Relaxed structures from a DFT study of Os on Ru's site at the prismatic ⟨a⟩ edge dislocation in Ru (P63/mmc)

They can include metastable forms and reference structures, such as a clean host or a free molecule. Learned potentials proposed many of the starting structures, and made any amorphous part.

The defect in the dipole's cell (OsRu647), relaxed in PBEsol with the first 430 atoms held:
648
Lattice="36.5623 0 0 1.2785 27.9945 0 0 0 8.4954" pbc="T T T"
Ru 24.765 1.202 0.001
Ru 27.54 1.221 0.001
Ru 21.99 1.262 0.001
Ru 30.333 1.317 0.001
Ru 19.19 1.385 0.001
Ru 33.139 1.44 0.001
Ru 16.396 1.511 0.001
Ru 13.59 1.647 0.001
Ru 35.95 1.571 0.001
Ru 10.767 1.772 0.001
Ru 26.142 3.534 0.001
Ru 20.654 3.629 0.001
Ru 23.401 3.554 0.001
Ru 28.887 3.576 0.001
Ru 17.89 3.741 0.001
Ru 31.65 3.666 0.001
Ru 34.426 3.784 0.001
Ru 0.657 3.914 0.001
Ru 15.121 3.865 0.001
Ru 12.313 3.998 0.001
Ru 3.474 4.056 0.001
Ru 9.509 4.143 0.001
Ru 6.395 4.243 0.001
Ru 22.066 5.915 0.001
Ru 24.777 5.869 0.001
Ru 27.488 5.876 0.001
Ru 30.207 5.932 0.001
Ru 19.352 6 0.001
Ru 32.933 6.026 0.001
Ru 16.627 6.112 0.001
Ru 35.669 6.143 0.001
Ru 13.882 6.231 0.001
Ru 1.887 6.271 0.001
Ru 4.671 6.44 0
Ru 8.126 6.424 0.002
Ru 11.076 6.373 0.001
Ru 23.445 8.224 0.001
Ru 26.122 8.202 0.002
Ru 28.802 8.229 0.001
Ru 20.774 8.295 0.001
Ru 31.477 8.304 0.001
Ru 18.115 8.397 0.001
Ru 34.137 8.417 0.001
Ru 15.479 8.521 0.001
Ru 36.764 8.554 0.001
Ru 2.775 8.739 0.001
Ru 12.884 8.674 0.001
Ru 5.314 8.927 0
Ru 10.343 8.872 0.001
Ru 7.816 8.973 0
Ru 24.787 10.545 0.002
Ru 27.44 10.544 0.001
Ru 22.142 10.601 0.001
Ru 30.089 10.6 0.002
Ru 19.509 10.702 0.001
Ru 32.725 10.705 0.001
Ru 16.89 10.828 0.001
Ru 35.343 10.842 0.001
Ru 1.378 11.002 0.001
Ru 14.286 10.968 0.001
Ru 11.699 11.111 0
Ru 23.478 12.915 0.002
Ru 26.106 12.871 0.002
Ru 28.738 12.902 0.002
Ru 20.863 13.015 0.002
Ru 31.356 13.002 0.001
Ru 18.256 13.143 0.001
Ru 33.964 13.14 0.001
Ru 15.657 13.281 0.001
Ru 24.801 15.219 0.002
Ru 27.408 15.195 0.002
Ru 22.201 15.318 0.001
Ru 30.01 15.296 0.002
Ru 32.605 15.429 0.001
Ru 19.609 15.453 0.001
Ru 17.01 15.596 0.001
Ru 26.113 17.502 0.002
Ru 23.556 17.621 0.002
Ru 28.656 17.57 0.002
Ru 31.23 17.734 0.002
Ru 20.979 17.776 0.001
Ru 18.384 17.911 0.001
Ru 24.909 19.923 0.001
Ru 22.401 20.035 0.002
Ru 27.337 19.977 0.003
Ru 29.827 19.96 0.001
Ru 19.825 20.2 0.001
Ru 32.367 20.16 0.001
Ru 17.189 20.329 0.001
Ru 24.338 22.386 0.001
Ru 27.632 22.355 0.001
Ru 30.596 22.431 0.001
Ru 21.509 22.469 0.001
Ru 18.721 22.591 0.001
Ru 26.011 24.479 0.002
Ru 28.972 24.601 0.001
Ru 23.066 24.681 0.001
Ru 20.261 24.809 0.001
Ru 31.834 24.757 0.001
Ru 17.467 24.945 0.001
Ru 24.633 26.893 0.001
Ru 27.444 26.863 0.001
Ru 21.782 27.03 0.001
Ru 30.282 26.962 0.001
Ru 33.114 27.098 0.001
Ru 18.981 27.157 0.001
Ru 16.175 27.292 0.001
Ru 26.152 0.435 2.125
Ru 23.372 0.461 2.125
Ru 28.958 0.516 2.125
Ru 20.559 0.578 2.125
Ru 31.766 0.639 2.125
Ru 17.763 0.703 2.125
Ru 14.957 0.839 2.125
Ru 34.579 0.771 2.125
Ru 12.157 0.965 2.125
Ru 22.014 2.82 2.125
Ru 24.768 2.768 2.125
Ru 27.522 2.782 2.125
Ru 19.245 2.928 2.125
Ru 30.288 2.863 2.125
Ru 16.472 3.05 2.125
Ru 33.07 2.978 2.125
Ru 35.86 3.106 2.125
Ru 2.108 3.243 2.125
Ru 13.678 3.187 2.125
Ru 10.872 3.315 2.124
Ru 4.968 3.399 2.125
Ru 7.934 3.515 2.124
Ru 23.413 5.112 2.125
Ru 26.134 5.093 2.125
Ru 28.861 5.13 2.125
Ru 20.689 5.183 2.125
Ru 31.595 5.213 2.125
Ru 17.957 5.288 2.125
Ru 34.339 5.323 2.125
Ru 0.541 5.446 2.125
Ru 15.217 5.404 2.125
Ru 12.43 5.527 2.125
Ru 3.346 5.568 2.125
Ru 6.318 5.638 2.125
Ru 9.603 5.611 2.124
Ru 24.779 7.427 2.125
Ru 27.469 7.432 2.125
Ru 22.092 7.472 2.125
Ru 30.161 7.484 2.125
Ru 19.414 7.556 2.125
Ru 32.845 7.577 2.125
Ru 16.748 7.666 2.125
Ru 35.508 7.695 2.125
Ru 1.57 7.84 2.125
Ru 14.112 7.795 2.125
Ru 4.108 8.04 2.125
Ru 6.596 8.019 2.122
Ru 11.534 7.96 2.124
Ru 9.025 8.075 2.125
Ru 23.453 9.779 2.125
Ru 26.115 9.755 2.125
Ru 28.778 9.782 2.125
Ru 20.803 9.855 2.125
Ru 31.433 9.858 2.125
Ru 18.169 9.961 2.125
Ru 34.069 9.974 2.125
Ru 15.552 10.085 2.125
Ru 36.681 10.11 2.125
Ru 12.957 10.219 2.124
Ru 2.706 10.267 2.124
Ru 10.38 10.374 2.124
Ru 24.786 12.099 2.125
Ru 27.429 12.095 2.126
Ru 22.152 12.162 2.125
Ru 30.068 12.155 2.125
Ru 19.533 12.269 2.125
Ru 32.691 12.267 2.125
Ru 16.926 12.399 2.125
Ru 35.298 12.409 2.125
Ru 14.328 12.541 2.125
Ru 26.103 14.41 2.126
Ru 28.726 14.444 2.126
Ru 23.483 14.462 2.125
Ru 20.877 14.573 2.125
Ru 31.336 14.554 2.125
Ru 18.28 14.714 2.125
Ru 33.936 14.703 2.125
Ru 15.679 14.852 2.125
Ru 27.396 16.73 2.126
Ru 24.816 16.764 2.125
Ru 29.973 16.85 2.126
Ru 22.238 16.884 2.125
Ru 19.65 17.027 2.125
Ru 32.559 16.998 2.125
Ru 17.046 17.167 2.125
Ru 26.119 19.024 2.126
Ru 23.592 19.123 2.125
Ru 28.622 19.073 2.126
Ru 21.052 19.321 2.125
Ru 31.161 19.262 2.125
Ru 18.457 19.474 2.125
Ru 22.864 21.622 2.125
Ru 25.816 21.575 2.124
Ru 29.276 21.558 2.126
Ru 32.054 21.729 2.125
Ru 20.056 21.765 2.125
Ru 17.312 21.883 2.125
Ru 27.551 23.753 2.124
Ru 24.431 23.853 2.125
Ru 30.466 23.945 2.125
Ru 21.627 23.997 2.125
Ru 18.818 24.131 2.125
Ru 26.044 26.086 2.125
Ru 23.173 26.223 2.125
Ru 28.871 26.155 2.125
Ru 20.35 26.348 2.125
Ru 31.738 26.294 2.125
Ru 17.544 26.485 2.125
Ru 24.765 1.202 4.249
Ru 27.54 1.221 4.249
Ru 21.99 1.262 4.249
Ru 30.333 1.317 4.249
Ru 19.19 1.385 4.249
Ru 33.139 1.44 4.249
Ru 16.396 1.511 4.249
Ru 13.59 1.647 4.249
Ru 35.95 1.571 4.249
Ru 10.767 1.772 4.249
Ru 26.142 3.534 4.249
Ru 20.654 3.629 4.249
Ru 23.401 3.554 4.249
Ru 28.887 3.576 4.249
Ru 17.89 3.741 4.249
Ru 31.65 3.666 4.249
Ru 34.426 3.784 4.249
Ru 0.657 3.914 4.249
Ru 15.121 3.864 4.249
Ru 12.313 3.998 4.249
Ru 3.474 4.056 4.248
Ru 9.509 4.143 4.249
Ru 6.395 4.243 4.249
Ru 22.066 5.915 4.249
Ru 24.777 5.869 4.249
Ru 27.488 5.876 4.249
Ru 30.207 5.932 4.249
Ru 19.352 6 4.249
Ru 32.933 6.026 4.249
Ru 16.627 6.112 4.249
Ru 35.669 6.143 4.249
Ru 13.882 6.231 4.248
Ru 1.887 6.271 4.248
Ru 4.671 6.439 4.248
Ru 8.126 6.424 4.25
Ru 11.076 6.373 4.249
Ru 23.445 8.224 4.249
Ru 26.122 8.202 4.249
Ru 28.802 8.229 4.249
Ru 20.774 8.295 4.249
Ru 31.477 8.304 4.249
Ru 18.115 8.397 4.249
Ru 34.137 8.417 4.249
Ru 15.479 8.521 4.249
Ru 36.764 8.554 4.249
Ru 2.775 8.739 4.248
Ru 12.884 8.674 4.248
Ru 5.314 8.927 4.248
Ru 10.343 8.872 4.249
Ru 7.816 8.973 4.247
Ru 24.787 10.545 4.249
Ru 27.44 10.544 4.249
Ru 22.142 10.601 4.249
Ru 30.089 10.6 4.249
Ru 19.509 10.702 4.249
Ru 32.725 10.705 4.249
Ru 16.89 10.828 4.249
Ru 35.343 10.842 4.249
Ru 1.378 11.002 4.248
Ru 14.286 10.968 4.249
Ru 11.699 11.111 4.248
Ru 23.478 12.915 4.249
Ru 26.106 12.871 4.249
Ru 28.738 12.902 4.249
Ru 20.863 13.015 4.249
Ru 31.356 13.002 4.249
Ru 18.256 13.143 4.249
Ru 33.964 13.14 4.249
Ru 15.657 13.281 4.249
Ru 24.801 15.219 4.25
Ru 27.408 15.195 4.249
Ru 22.201 15.318 4.249
Ru 30.01 15.296 4.249
Ru 32.605 15.429 4.249
Ru 19.609 15.453 4.249
Ru 17.01 15.596 4.249
Ru 26.113 17.502 4.25
Ru 23.556 17.621 4.249
Ru 28.656 17.57 4.25
Ru 31.23 17.734 4.249
Ru 20.979 17.776 4.249
Ru 18.384 17.911 4.249
Ru 24.909 19.923 4.249
Ru 22.401 20.035 4.249
Ru 29.827 19.96 4.249
Ru 19.825 20.2 4.249
Ru 32.367 20.16 4.249
Ru 17.189 20.329 4.249
Ru 24.338 22.386 4.249
Ru 27.632 22.355 4.248
Ru 30.596 22.431 4.249
Ru 21.509 22.469 4.249
Ru 18.721 22.591 4.249
Ru 26.011 24.479 4.25
Ru 28.972 24.601 4.249
Ru 23.066 24.681 4.249
Ru 20.261 24.809 4.249
Ru 31.834 24.757 4.249
Ru 17.467 24.945 4.249
Ru 24.633 26.893 4.249
Ru 27.444 26.863 4.249
Ru 21.782 27.03 4.249
Ru 30.282 26.962 4.249
Ru 33.114 27.098 4.249
Ru 18.981 27.157 4.249
Ru 16.175 27.292 4.249
Ru 27.337 19.977 4.251
Ru 26.152 0.435 6.373
Ru 23.372 0.461 6.373
Ru 28.958 0.516 6.373
Ru 20.559 0.578 6.373
Ru 31.766 0.639 6.373
Ru 17.763 0.703 6.373
Ru 14.957 0.839 6.372
Ru 34.579 0.771 6.373
Ru 12.157 0.965 6.373
Ru 22.014 2.82 6.373
Ru 24.768 2.768 6.373
Ru 27.522 2.782 6.373
Ru 19.245 2.928 6.373
Ru 30.288 2.863 6.373
Ru 16.472 3.05 6.373
Ru 33.07 2.978 6.373
Ru 35.86 3.106 6.372
Ru 2.108 3.243 6.372
Ru 13.678 3.187 6.373
Ru 10.872 3.315 6.372
Ru 4.968 3.399 6.372
Ru 7.934 3.515 6.372
Ru 23.413 5.112 6.373
Ru 26.134 5.093 6.373
Ru 28.861 5.13 6.373
Ru 20.689 5.183 6.373
Ru 31.595 5.213 6.373
Ru 17.957 5.288 6.373
Ru 34.339 5.323 6.372
Ru 0.541 5.446 6.372
Ru 15.217 5.404 6.373
Ru 12.43 5.527 6.373
Ru 3.346 5.568 6.373
Ru 6.318 5.638 6.373
Ru 9.602 5.611 6.372
Ru 24.779 7.427 6.373
Ru 27.469 7.432 6.373
Ru 22.092 7.472 6.373
Ru 30.161 7.484 6.373
Ru 19.414 7.556 6.373
Ru 32.845 7.577 6.372
Ru 16.748 7.666 6.373
Ru 35.508 7.695 6.373
Ru 1.57 7.84 6.373
Ru 14.112 7.795 6.372
Ru 4.108 8.04 6.372
Ru 6.596 8.019 6.37
Ru 11.534 7.96 6.372
Ru 9.025 8.075 6.372
Ru 23.453 9.779 6.373
Ru 26.115 9.755 6.373
Ru 28.778 9.782 6.373
Ru 20.803 9.855 6.373
Ru 31.433 9.858 6.373
Ru 18.169 9.961 6.373
Ru 34.069 9.974 6.373
Ru 15.552 10.085 6.372
Ru 36.681 10.11 6.372
Ru 12.957 10.219 6.372
Ru 2.706 10.267 6.372
Ru 10.38 10.374 6.372
Ru 24.786 12.099 6.373
Ru 27.429 12.095 6.373
Ru 22.152 12.162 6.373
Ru 30.068 12.155 6.373
Ru 19.533 12.269 6.373
Ru 32.691 12.267 6.373
Ru 16.926 12.399 6.372
Ru 35.298 12.409 6.372
Ru 14.328 12.541 6.372
Ru 26.103 14.41 6.373
Ru 28.726 14.444 6.373
Ru 23.483 14.462 6.373
Ru 20.877 14.573 6.373
Ru 31.336 14.554 6.373
Ru 18.28 14.714 6.372
Ru 33.936 14.703 6.373
Ru 15.679 14.852 6.372
Ru 27.396 16.73 6.373
Ru 24.816 16.764 6.373
Ru 29.973 16.85 6.373
Ru 22.238 16.884 6.373
Ru 19.65 17.027 6.373
Ru 32.559 16.998 6.373
Ru 17.046 17.167 6.372
Ru 26.119 19.024 6.374
Ru 23.592 19.123 6.373
Ru 28.622 19.073 6.373
Ru 21.052 19.321 6.373
Ru 31.161 19.262 6.373
Ru 18.457 19.474 6.373
Ru 22.864 21.622 6.372
Ru 25.816 21.575 6.371
Ru 29.276 21.558 6.373
Ru 32.054 21.729 6.372
Ru 20.056 21.765 6.373
Ru 17.312 21.883 6.372
Ru 27.551 23.753 6.372
Ru 24.431 23.853 6.372
Ru 30.466 23.945 6.373
Ru 21.627 23.997 6.372
Ru 18.818 24.131 6.372
Ru 26.044 26.086 6.373
Ru 23.173 26.223 6.373
Ru 28.871 26.155 6.373
Ru 20.35 26.348 6.372
Ru 31.738 26.294 6.373
Ru 17.544 26.485 6.372
Ru 2.204 1.706 0.001
Ru 5.069 1.844 0.001
Ru 7.897 1.909 0.001
Ru 3.964 11.149 0
Ru 9.12 11.231 0.001
Ru 6.54 11.268 0
Ru 36.562 13.296 0.001
Ru 2.6 13.445 0.001
Ru 13.059 13.422 0.001
Ru 10.453 13.534 0.001
Ru 5.21 13.554 0.001
Ru 7.834 13.587 0.001
Ru 35.2 15.59 0.001
Ru 1.245 15.731 0.001
Ru 14.404 15.726 0.001
Ru 3.867 15.842 0.002
Ru 11.784 15.833 0.001
Ru 6.507 15.9 0.001
Ru 9.151 15.896 0.001
Ru 33.817 17.889 0.001
Ru 15.768 18.034 0.001
Ru 36.43 18.024 0.002
Ru 2.504 18.139 0.002
Ru 13.133 18.14 0.001
Ru 5.159 18.213 0.002
Ru 7.821 18.239 0.002
Ru 10.483 18.216 0.001
Ru 34.991 20.304 0.002
Ru 1.091 20.421 0.002
Ru 14.524 20.439 0.001
Ru 3.775 20.514 0.002
Ru 11.845 20.522 0.002
Ru 6.467 20.565 0.002
Ru 9.159 20.57 0.001
Ru 33.398 22.553 0.001
Ru 15.982 22.707 0.001
Ru 36.162 22.676 0.002
Ru 2.342 22.786 0.002
Ru 13.249 22.812 0.001
Ru 5.074 22.867 0.002
Ru 7.805 22.903 0.002
Ru 10.526 22.883 0.002
Ru 34.642 24.893 0.002
Ru 37.431 25.021 0.002
Ru 3.65 25.136 0.002
Ru 14.694 25.067 0.001
Ru 6.416 25.214 0.002
Ru 9.17 25.229 0.002
Ru 11.925 25.175 0.001
Ru 35.923 27.229 0.001
Ru 2.173 27.36 0.002
Ru 13.38 27.417 0.001
Ru 4.981 27.482 0.002
Ru 10.568 27.533 0.001
Ru 7.786 27.561 0.001
Ru 0.827 0.902 2.125
Ru 3.659 1.037 2.125
Ru 6.496 1.134 2.125
Ru 9.308 1.102 2.125
Ru 5.28 10.429 2.124
Ru 7.823 10.495 2.124
Ru 1.331 12.57 2.125
Ru 3.926 12.703 2.124
Ru 11.736 12.678 2.124
Ru 6.529 12.802 2.124
Ru 9.136 12.776 2.124
Ru 36.534 14.859 2.125
Ru 2.579 14.995 2.125
Ru 13.073 14.98 2.125
Ru 5.197 15.094 2.125
Ru 7.83 15.125 2.125
Ru 10.458 15.079 2.125
Ru 35.156 17.157 2.125
Ru 1.211 17.294 2.125
Ru 14.428 17.293 2.125
Ru 3.847 17.397 2.126
Ru 6.496 17.45 2.124
Ru 9.149 17.45 2.125
Ru 11.794 17.394 2.125
Ru 33.734 19.445 2.125
Ru 15.822 19.598 2.125
Ru 36.361 19.581 2.125
Ru 2.46 19.694 2.126
Ru 13.164 19.699 2.125
Ru 5.133 19.767 2.127
Ru 7.816 19.793 2.126
Ru 10.492 19.771 2.126
Ru 34.832 21.856 2.125
Ru 1.004 21.972 2.126
Ru 14.586 21.995 2.125
Ru 3.728 22.066 2.124
Ru 6.449 22.123 2.127
Ru 9.162 22.127 2.124
Ru 11.873 22.08 2.125
Ru 33.283 24.086 2.125
Ru 36.075 24.215 2.125
Ru 2.288 24.332 2.126
Ru 16.049 24.254 2.125
Ru 5.05 24.422 2.126
Ru 10.538 24.442 2.126
Ru 13.285 24.366 2.125
Ru 7.797 24.463 2.126
Ru 34.552 26.429 2.125
Ru 14.749 26.61 2.125
Ru 37.362 26.559 2.125
Ru 3.605 26.683 2.125
Ru 11.95 26.733 2.125
Ru 6.399 26.776 2.126
Ru 9.174 26.795 2.125
Ru 2.203 1.706 4.249
Ru 5.069 1.844 4.249
Ru 7.897 1.909 4.249
Ru 3.964 11.149 4.248
Ru 9.12 11.231 4.248
Ru 6.541 11.267 4.248
Ru 36.562 13.296 4.249
Ru 2.6 13.446 4.249
Ru 13.059 13.422 4.248
Ru 10.453 13.534 4.249
Ru 5.21 13.553 4.248
Ru 7.834 13.586 4.248
Ru 35.2 15.59 4.249
Ru 1.245 15.731 4.249
Ru 14.404 15.726 4.249
Ru 3.866 15.84 4.249
Ru 11.785 15.833 4.249
Ru 6.507 15.901 4.249
Ru 9.152 15.894 4.249
Ru 33.817 17.889 4.249
Ru 15.768 18.034 4.249
Ru 36.429 18.024 4.249
Ru 2.503 18.139 4.249
Ru 13.134 18.14 4.249
Ru 5.16 18.213 4.25
Ru 7.82 18.239 4.249
Ru 10.484 18.216 4.249
Ru 34.992 20.304 4.249
Ru 1.089 20.421 4.25
Ru 14.523 20.439 4.249
Ru 11.847 20.522 4.249
Os 6.467 20.565 4.249
Ru 9.158 20.571 4.249
Ru 33.398 22.553 4.249
Ru 15.982 22.707 4.249
Ru 36.161 22.677 4.249
Ru 2.342 22.785 4.25
Ru 13.25 22.812 4.249
Ru 5.073 22.867 4.25
Ru 10.525 22.883 4.25
Ru 34.642 24.894 4.249
Ru 37.43 25.021 4.249
Ru 3.649 25.137 4.25
Ru 14.694 25.067 4.249
Ru 6.416 25.215 4.249
Ru 9.172 25.23 4.25
Ru 11.925 25.175 4.249
Ru 35.923 27.229 4.249
Ru 2.174 27.36 4.249
Ru 13.38 27.417 4.249
Ru 4.981 27.483 4.249
Ru 10.568 27.533 4.249
Ru 7.786 27.562 4.249
Ru 3.775 20.516 4.25
Ru 7.806 22.903 4.25
Ru 0.827 0.902 6.373
Ru 3.659 1.037 6.373
Ru 6.496 1.134 6.373
Ru 9.308 1.102 6.373
Ru 5.28 10.429 6.372
Ru 7.823 10.494 6.372
Ru 1.331 12.57 6.372
Ru 3.926 12.703 6.373
Ru 11.736 12.678 6.372
Ru 6.529 12.802 6.372
Ru 9.136 12.776 6.372
Ru 36.534 14.859 6.373
Ru 2.579 14.995 6.373
Ru 13.073 14.98 6.372
Ru 5.197 15.094 6.372
Ru 7.83 15.124 6.372
Ru 10.459 15.079 6.373
Ru 35.156 17.156 6.373
Ru 1.211 17.294 6.373
Ru 14.428 17.293 6.373
Ru 3.847 17.397 6.373
Ru 6.496 17.45 6.375
Ru 9.149 17.45 6.372
Ru 11.794 17.394 6.373
Ru 33.734 19.445 6.373
Ru 15.822 19.598 6.373
Ru 36.361 19.581 6.373
Ru 2.46 19.694 6.373
Ru 13.164 19.699 6.373
Ru 5.133 19.766 6.373
Ru 7.816 19.792 6.372
Ru 10.492 19.771 6.373
Ru 34.832 21.856 6.373
Ru 1.004 21.972 6.373
Ru 14.586 21.995 6.373
Ru 3.728 22.066 6.375
Ru 6.449 22.122 6.373
Ru 9.163 22.127 6.375
Ru 11.873 22.08 6.373
Ru 33.283 24.086 6.373
Ru 36.075 24.215 6.373
Ru 2.288 24.332 6.373
Ru 16.049 24.254 6.373
Ru 5.05 24.421 6.373
Ru 10.538 24.442 6.373
Ru 13.285 24.366 6.373
Ru 7.797 24.462 6.374
Ru 34.552 26.428 6.373
Ru 14.749 26.61 6.373
Ru 37.362 26.559 6.373
Ru 3.606 26.683 6.373
Ru 11.95 26.733 6.373
Ru 6.399 26.776 6.373
Ru 9.174 26.795 6.373

The defect in the perfect supercell (OsRu255), relaxed in PBEsol with the first 38 atoms held:
256
Lattice="21.528 0 0 10.764 18.6438 0 0 0 8.4954" pbc="T T T"
Ru 10.762 1.553 0
Ru 10.762 6.214 0
Ru 9.417 8.544 0
Ru 12.108 8.544 0
Ru 16.144 10.874 0
Ru 26.908 10.874 0
Ru 20.181 13.205 0
Ru 22.872 13.205 0
Ru 21.526 15.535 0
Ru 10.766 3.108 2.124
Ru 10.766 7.769 2.124
Ru 6.729 10.1 2.124
Ru 14.802 10.1 2.124
Ru 18.839 12.43 2.124
Ru 21.53 12.43 2.124
Ru 24.221 12.43 2.124
Ru 20.184 14.761 2.124
Ru 22.875 14.761 2.124
Ru 21.53 17.091 2.124
Ru 10.762 1.553 4.248
Ru 10.762 6.214 4.248
Ru 9.417 8.544 4.248
Ru 12.108 8.544 4.248
Ru 16.144 10.874 4.248
Ru 26.908 10.874 4.248
Ru 20.181 13.205 4.248
Ru 22.872 13.205 4.248
Ru 21.526 15.535 4.248
Ru 10.766 3.108 6.372
Ru 10.766 7.769 6.372
Ru 6.729 10.1 6.372
Ru 14.802 10.1 6.372
Ru 18.839 12.43 6.372
Ru 21.53 12.43 6.372
Ru 24.221 12.43 6.372
Ru 20.184 14.761 6.372
Ru 22.875 14.761 6.372
Ru 21.53 17.091 6.372
Ru 2.69 1.556 0.001
Ru 5.383 1.552 0.001
Ru 8.071 1.553 0.001
Ru 13.453 1.552 0.001
Ru 16.141 1.552 0.002
Ru 18.834 1.555 0.002
Os 21.526 1.553 0.002
Ru 4.035 3.884 0.001
Ru 6.726 3.883 0.001
Ru 9.417 3.883 0
Ru 12.107 3.883 0
Ru 14.798 3.883 0.001
Ru 17.488 3.883 0.002
Ru 20.177 3.882 0.002
Ru 22.874 3.883 0.001
Ru 5.381 6.214 0.001
Ru 8.072 6.214 0
Ru 13.453 6.213 0.001
Ru 16.143 6.214 0.001
Ru 18.834 6.216 0.002
Ru 21.525 6.213 0.001
Ru 24.219 6.216 0.001
Ru 6.726 8.544 0
Ru 14.798 8.544 0.001
Ru 17.489 8.544 0.001
Ru 20.18 8.544 0.001
Ru 22.872 8.544 0.001
Ru 25.562 8.543 0.001
Ru 8.071 10.874 0
Ru 10.762 10.874 0.001
Ru 13.453 10.874 0.001
Ru 18.835 10.874 0
Ru 21.526 10.874 0
Ru 24.217 10.874 0
Ru 9.416 13.204 0.001
Ru 12.107 13.204 0.001
Ru 14.798 13.205 0.001
Ru 17.489 13.205 0
Ru 25.562 13.205 0
Ru 28.253 13.205 0.001
Ru 10.761 15.534 0.001
Ru 13.454 15.533 0.001
Ru 16.144 15.535 0.001
Ru 18.835 15.535 0
Ru 24.217 15.535 0.001
Ru 26.907 15.535 0.001
Ru 29.597 15.533 0.001
Ru 12.106 17.863 0.002
Ru 14.798 17.866 0.001
Ru 17.49 17.866 0.001
Ru 20.18 17.866 0
Ru 22.871 17.866 0.001
Ru 25.562 17.865 0.001
Ru 28.253 17.865 0.001
Ru 30.946 17.863 0.002
Ru 1.349 0.777 2.125
Ru 4.039 0.778 2.124
Ru 6.731 0.778 2.125
Ru 9.42 0.778 2.124
Ru 12.111 0.778 2.124
Ru 14.801 0.777 2.125
Ru 17.492 0.778 2.126
Ru 20.183 0.777 2.125
Ru 2.696 3.11 2.126
Ru 5.385 3.109 2.124
Ru 8.075 3.108 2.124
Ru 13.457 3.108 2.125
Ru 16.147 3.108 2.125
Ru 18.836 3.11 2.128
Ru 21.53 3.111 2.125
Ru 4.039 5.44 2.125
Ru 6.73 5.439 2.124
Ru 9.421 5.439 2.124
Ru 12.111 5.439 2.124
Ru 14.802 5.439 2.125
Ru 17.493 5.439 2.124
Ru 20.184 5.439 2.126
Ru 22.876 5.439 2.124
Ru 5.384 7.77 2.124
Ru 8.075 7.77 2.124
Ru 13.457 7.769 2.124
Ru 16.148 7.769 2.125
Ru 18.839 7.77 2.125
Ru 21.53 7.769 2.125
Ru 24.221 7.77 2.125
Ru 9.421 10.1 2.124
Ru 12.111 10.1 2.124
Ru 17.494 10.1 2.124
Ru 20.184 10.1 2.124
Ru 22.875 10.1 2.124
Ru 25.566 10.1 2.124
Ru 8.075 12.43 2.125
Ru 10.766 12.43 2.125
Ru 13.457 12.43 2.125
Ru 16.148 12.43 2.124
Ru 26.912 12.43 2.124
Ru 9.42 14.76 2.125
Ru 12.112 14.76 2.124
Ru 14.803 14.76 2.125
Ru 17.494 14.761 2.124
Ru 25.566 14.761 2.125
Ru 28.256 14.76 2.125
Ru 10.765 17.088 2.127
Ru 13.457 17.09 2.126
Ru 16.147 17.091 2.124
Ru 18.839 17.091 2.124
Ru 24.221 17.091 2.125
Ru 26.912 17.091 2.125
Ru 29.603 17.091 2.125
Ru 2.69 1.554 4.249
Ru 5.381 1.552 4.248
Ru 8.071 1.552 4.248
Ru 13.453 1.552 4.248
Ru 16.143 1.552 4.249
Ru 18.833 1.554 4.249
Ru 4.036 3.884 4.248
Ru 6.726 3.883 4.248
Ru 9.417 3.883 4.248
Ru 12.107 3.883 4.248
Ru 14.798 3.883 4.248
Ru 17.488 3.883 4.25
Ru 20.178 3.883 4.249
Ru 22.874 3.883 4.25
Ru 5.38 6.214 4.248
Ru 8.071 6.214 4.248
Ru 13.453 6.213 4.248
Ru 16.144 6.213 4.248
Ru 18.834 6.214 4.249
Ru 21.526 6.213 4.249
Ru 24.217 6.215 4.248
Ru 6.726 8.544 4.248
Ru 14.798 8.544 4.248
Ru 17.489 8.544 4.248
Ru 20.181 8.544 4.249
Ru 22.871 8.544 4.248
Ru 25.563 8.544 4.248
Ru 8.071 10.874 4.248
Ru 10.762 10.874 4.248
Ru 13.453 10.874 4.248
Ru 18.835 10.874 4.248
Ru 21.526 10.874 4.248
Ru 24.217 10.874 4.248
Ru 9.416 13.204 4.248
Ru 12.107 13.204 4.248
Ru 14.799 13.205 4.248
Ru 17.489 13.205 4.248
Ru 25.562 13.205 4.248
Ru 28.253 13.205 4.248
Ru 10.762 15.534 4.249
Ru 13.453 15.534 4.249
Ru 16.144 15.535 4.248
Ru 18.835 15.535 4.248
Ru 24.217 15.535 4.248
Ru 26.907 15.535 4.249
Ru 29.598 15.534 4.249
Ru 12.107 17.864 4.249
Ru 14.798 17.866 4.248
Ru 17.489 17.866 4.248
Ru 20.18 17.866 4.248
Ru 22.871 17.866 4.248
Ru 25.562 17.865 4.249
Ru 28.253 17.866 4.249
Ru 21.526 1.553 4.25
Ru 30.945 17.864 4.25
Ru 1.349 0.777 6.374
Ru 4.039 0.778 6.372
Ru 6.731 0.778 6.372
Ru 9.42 0.778 6.372
Ru 12.112 0.778 6.372
Ru 14.801 0.777 6.372
Ru 17.493 0.778 6.374
Ru 20.183 0.777 6.374
Ru 2.695 3.11 6.371
Ru 5.385 3.109 6.373
Ru 8.075 3.108 6.372
Ru 13.457 3.108 6.372
Ru 16.147 3.108 6.373
Ru 18.837 3.109 6.373
Ru 21.53 3.111 6.374
Ru 4.039 5.44 6.373
Ru 6.73 5.439 6.372
Ru 9.421 5.439 6.372
Ru 12.111 5.439 6.372
Ru 14.802 5.439 6.372
Ru 17.493 5.439 6.373
Ru 20.184 5.439 6.374
Ru 22.876 5.44 6.372
Ru 5.384 7.77 6.372
Ru 8.075 7.77 6.372
Ru 13.457 7.769 6.372
Ru 16.148 7.769 6.372
Ru 18.839 7.77 6.372
Ru 21.53 7.769 6.372
Ru 24.221 7.77 6.372
Ru 9.421 10.1 6.372
Ru 12.111 10.1 6.372
Ru 17.494 10.1 6.372
Ru 20.185 10.1 6.372
Ru 22.875 10.1 6.372
Ru 25.566 10.1 6.372
Ru 8.075 12.43 6.372
Ru 10.766 12.43 6.372
Ru 13.457 12.43 6.372
Ru 16.148 12.43 6.372
Ru 26.912 12.43 6.372
Ru 9.42 14.76 6.373
Ru 12.112 14.76 6.373
Ru 14.803 14.76 6.372
Ru 17.494 14.761 6.372
Ru 25.566 14.761 6.372
Ru 28.256 14.76 6.372
Ru 10.766 17.088 6.372
Ru 13.457 17.091 6.373
Ru 16.147 17.091 6.372
Ru 18.839 17.091 6.372
Ru 24.221 17.091 6.372
Ru 26.912 17.091 6.373
Ru 29.603 17.09 6.373
